Relaxed structures from a DFT study of one impact of a neutral 35 eV Ar atom on bare Si(100), with buckled dimers (p(2×2)); incident along the normal, on a line that passes 1.79 Å from Si at the top and 0.84 Å from Si 1.4 Å below the top

They can include metastable forms, forms that only their symmetry keeps from distorting, and reference structures, such as a clean host or a free molecule. Many lattices were held, and may come from another functional. Learned potentials proposed many of the starting structures, and made any amorphous part.

A slab after an impact (32 H and 144 Si atoms), relaxed in r2SCAN with the first 64 atoms held:
176
Lattice="10.8715 10.8715 0 -10.8715 10.8715 0 0 0 25.9" pbc="T T F"
H -1.903 3.509 2
H 3.515 3.532 2.007
H -0.791 4.62 2
H 4.622 4.638 2.007
H -4.622 6.233 2.007
H 0.791 6.251 2
H -3.515 7.339 2.007
H 1.903 7.362 2
H -7.338 8.945 2
H 3.533 8.945 2
H -1.92 8.968 2.007
H 8.951 8.968 2.007
H -6.227 10.056 2
H -0.814 10.074 2.007
H 4.644 10.056 2
H 10.057 10.074 2.007
H -10.057 11.669 2.007
H -4.644 11.687 2
H 0.814 11.669 2.007
H 6.227 11.687 2
H -8.951 12.775 2.007
H -3.533 12.798 2
H 1.92 12.775 2.007
H 7.338 12.798 2
H -1.903 14.381 2
H 3.515 14.404 2.007
H -0.791 15.492 2
H 4.621 15.51 2.007
H -4.622 17.105 2.007
H 0.791 17.123 2
H -3.515 18.211 2.007
H 1.903 18.234 2
Si 0 0 2.928
Si -2.718 2.718 2.928
Si 2.718 2.718 2.928
Si -5.436 5.436 2.928
Si 0 5.436 2.928
Si 5.436 5.436 2.928
Si -8.154 8.154 2.928
Si -2.718 8.154 2.928
Si 2.718 8.154 2.928
Si 8.154 8.154 2.928
Si -5.436 10.872 2.928
Si 0 10.872 2.928
Si 5.436 10.872 2.928
Si -2.718 13.589 2.928
Si 2.718 13.589 2.928
Si 0 16.307 2.928
Si -1.359 1.359 4.287
Si -4.077 4.077 4.287
Si 1.359 4.077 4.287
Si -6.795 6.795 4.287
Si -1.359 6.795 4.287
Si 4.077 6.795 4.287
Si -9.513 9.513 4.287
Si -4.077 9.513 4.287
Si 1.359 9.513 4.287
Si 6.795 9.513 4.287
Si -6.795 12.231 4.287
Si -1.359 12.231 4.287
Si 4.077 12.231 4.287
Si -4.077 14.948 4.287
Si 1.359 14.948 4.287
Si -1.359 17.666 4.287
Si -0.046 2.76 5.632
Si -2.712 5.434 5.612
Si -5.388 8.109 5.623
Si 0.015 8.139 5.625
Si -8.155 10.872 5.617
Si -2.713 10.88 5.643
Si 5.439 13.575 5.615
Si -2.729 16.317 5.643
Si 2.71 16.309 5.645
Si 0.015 19.021 5.64
Si 2.723 5.436 5.656
Si 5.407 8.178 5.662
Si 2.704 10.896 5.653
Si 8.155 10.869 5.658
Si -5.435 13.576 5.654
Si -0.012 13.595 5.66
Si -1.307 9.541 6.947
Si 4.057 14.904 6.945
Si 1.336 1.362 6.985
Si -1.38 4.106 6.996
Si -4.04 6.77 6.984
Si 1.368 6.805 7.009
Si 6.767 6.792 6.989
Si -6.777 9.488 6.959
Si 4.046 9.56 7.037
Si -4.07 12.228 7.027
Si 6.768 12.231 6.993
Si 1.363 12.26 7.033
Si -6.783 14.937 7.012
Si -1.39 14.953 7.009
Si 1.353 17.67 7.018
Si -1.35 20.348 6.998
Si 5.435 16.235 8.249
Si 0.018 5.422 8.349
Si -2.63 8.161 8.262
Si 8.121 8.157 8.338
Si 8.141 13.587 8.314
Si 5.433 5.431 8.375
Si -8.121 8.141 8.4
Si 2.674 8.199 8.385
Si -5.408 10.82 8.388
Si 0.007 10.879 8.364
Si 5.392 10.946 8.406
Si -8.154 13.587 8.4
Si -2.762 13.623 8.411
Si 2.718 13.637 8.398
Si -0.032 16.321 8.354
Si -0.008 21.695 8.403
Si -8.186 10.832 8.527
Si -6.653 6.767 9.649
Si -1.299 6.841 9.669
Si 4.056 6.812 9.657
Si -4.009 9.399 9.683
Si 6.796 9.565 9.671
Si -1.361 12.244 9.684
Si 9.489 12.248 9.661
Si 6.777 14.937 9.666
Si 1.394 15.072 9.724
Si -1.462 17.609 9.704
Si 1.282 4.026 9.755
Si 1.331 9.56 9.812
Si -6.721 12.237 9.84
Si 4.053 12.324 9.843
Si -4.126 14.971 9.841
Si 1.299 20.287 9.951
Si -2.942 5.714 10.855
Si -4.726 7.463 10.89
Si 2.692 5.456 10.973
Si 5.429 8.175 10.959
Si -2.761 10.874 10.98
Si 8.138 10.933 11.009
Si 0.035 13.636 10.986
Si -0.131 2.688 11.122
Si 2.73 16.513 11.084
Si -0.055 8.183 11.18
Si 2.704 10.918 11.207
Si 5.397 13.765 11.195
Si -2.769 16.337 11.218
Si -0.238 18.904 11.189
Si -8.059 10.777 11.302
Si -5.484 13.677 11.282
Si -1.644 4.327 12.421
Si 1.445 6.838 12.41
Si 4.106 9.452 12.416
Si 9.314 9.527 12.449
Si -4.169 12.096 12.444
Si -1.268 14.954 12.433
Si 1.352 1.468 12.506
Si 3.832 4.105 12.527
Si 6.778 6.987 12.483
Si -1.545 9.535 12.476
Si 1.244 12.277 12.492
Si 6.859 12.389 12.455
Si 4.209 15.412 12.525
Si 1.299 17.782 12.556
Si 0.539 4.82 13.048
Si -5.621 7.287 13.03
Si -6.929 9.354 13
Si 4.738 6.134 13.137
Si 6.16 10.281 13.122
Si -2.089 12.884 13.141
Si 2.164 14.376 13.133
Si -3.751 8.76 13.233
Si 0.478 21.199 13.154
Si -1.983 2.254 13.353
Si 0.517 15.852 13.645
Si 3.189 7.721 13.75
Si -0.556 11.313 13.777
Si 2.08 3.256 13.923
Si 7.662 8.68 13.942
Si -5.078 10.498 13.926
Si 1.919 19.607 13.951
